Relaxed structures from a DFT study of CH3N(CH)NH2 adsorbed on W(110)

They can include metastable forms and reference structures, such as a clean host or a free molecule. Learned potentials proposed many of the starting structures, and made any amorphous part.

A slab (C2H6N2W64), relaxed in rev-vdW-DF2 with the first 32 atoms held:
74
Lattice="10.9878 0 0 -3.6626 10.3594 0 0 0 25" pbc="T T F"
W 0 0 6
W 2.747 0 6
W 5.494 0 6
W 8.241 0 6
W -0.916 2.59 6
W 1.831 2.59 6
W 4.578 2.59 6
W 7.325 2.59 6
W -1.831 5.18 6
W 0.916 5.18 6
W 3.663 5.18 6
W 6.41 5.18 6
W -2.747 7.769 6
W 0 7.769 6
W 2.747 7.769 6
W 5.494 7.769 6
W 0.916 1.295 8.243
W 3.663 1.295 8.243
W 6.41 1.295 8.243
W 9.156 1.295 8.243
W 0 3.885 8.243
W 2.747 3.885 8.243
W 5.494 3.885 8.243
W 8.241 3.885 8.243
W -0.916 6.475 8.243
W 1.831 6.475 8.243
W 4.578 6.475 8.243
W 7.325 6.475 8.243
W -1.831 9.064 8.243
W 0.916 9.064 8.243
W 3.663 9.064 8.243
W 6.41 9.064 8.243
W 2.745 0 10.487
W 8.232 0.007 10.502
W 10.978 0.007 10.489
W -0.917 2.6 10.498
W 1.833 2.591 10.483
W 4.587 2.583 10.494
W 7.333 2.584 10.507
W -1.809 5.197 10.457
W 0.921 5.18 10.489
W 3.666 5.177 10.484
W 6.426 5.174 10.494
W -2.747 7.77 10.489
W 0.004 7.774 10.494
W 2.749 7.766 10.489
W 5.494 7.765 10.48
W 1.821 10.351 10.475
W -0.916 6.463 12.648
W 7.32 6.481 12.649
W 3.655 9.039 12.634
W 0.915 1.3 12.659
W 3.66 1.289 12.656
W 6.385 1.294 12.739
W 9.223 1.251 12.736
W 0.006 3.892 12.658
W 2.749 3.877 12.658
W 5.461 3.88 12.676
W 8.271 3.904 12.709
W 1.834 6.469 12.662
W 4.589 6.454 12.658
W 6.397 9.045 12.655
W -1.829 9.064 12.657
W 0.92 9.063 12.655
C 6.963 3.139 14.227
N 7.098 1.76 14.767
N 8.511 1.415 14.878
H 6.434 3.766 14.98
H 8.58 0.479 15.3
H 8.99 2.116 15.467
H 5.306 1.753 15.84
C 6.354 1.476 16.008
H 6.405 0.4 16.222
H 6.774 2.061 16.845

A slab (C2H6N2W64), relaxed in rev-vdW-DF2 with the first 32 atoms held:
74
Lattice="10.9878 0 0 -3.6626 10.3594 0 0 0 25" pbc="T T F"
W 0 0 6
W 2.747 0 6
W 5.494 0 6
W 8.241 0 6
W -0.916 2.59 6
W 1.831 2.59 6
W 4.578 2.59 6
W 7.325 2.59 6
W -1.831 5.18 6
W 0.916 5.18 6
W 3.663 5.18 6
W 6.41 5.18 6
W -2.747 7.769 6
W 0 7.769 6
W 2.747 7.769 6
W 5.494 7.769 6
W 0.916 1.295 8.243
W 3.663 1.295 8.243
W 6.41 1.295 8.243
W 9.156 1.295 8.243
W 0 3.885 8.243
W 2.747 3.885 8.243
W 5.494 3.885 8.243
W 8.241 3.885 8.243
W -0.916 6.475 8.243
W 1.831 6.475 8.243
W 4.578 6.475 8.243
W 7.325 6.475 8.243
W -1.831 9.064 8.243
W 0.916 9.064 8.243
W 3.663 9.064 8.243
W 6.41 9.064 8.243
W 0.004 0.001 10.487
W 2.744 0.007 10.497
W 1.826 2.591 10.485
W 4.577 2.579 10.491
W 7.316 2.599 10.503
W 10.061 2.599 10.492
W -1.822 5.184 10.483
W 0.913 5.181 10.486
W 3.668 5.178 10.487
W 6.414 5.18 10.492
W -2.745 7.774 10.494
W -0.001 7.772 10.495
W 2.747 7.768 10.484
W 5.492 7.771 10.48
W 1.828 10.348 10.478
W 4.58 10.357 10.478
W 2.7 3.91 12.649
W 7.327 6.501 12.63
W 0.919 9.06 12.645
W 6.467 1.25 12.693
W 0.923 1.303 12.662
W 3.651 1.308 12.673
W 9.162 1.271 12.651
W 8.247 3.842 12.737
W -0.027 3.881 12.664
W 5.418 3.936 12.714
W -0.926 6.478 12.661
W 1.829 6.475 12.658
W 4.575 6.499 12.659
W -1.825 9.07 12.668
W 3.669 9.059 12.658
W 6.411 9.069 12.66
C 5.531 2.212 14.301
N 5.96 3.528 14.788
N 7.425 3.682 14.866
H 4.773 1.807 15.003
H 7.814 2.89 15.405
H 7.603 4.566 15.364
H 4.207 3.976 15.828
C 5.289 4.059 15.986
H 5.542 5.122 16.104
H 5.591 3.482 16.878
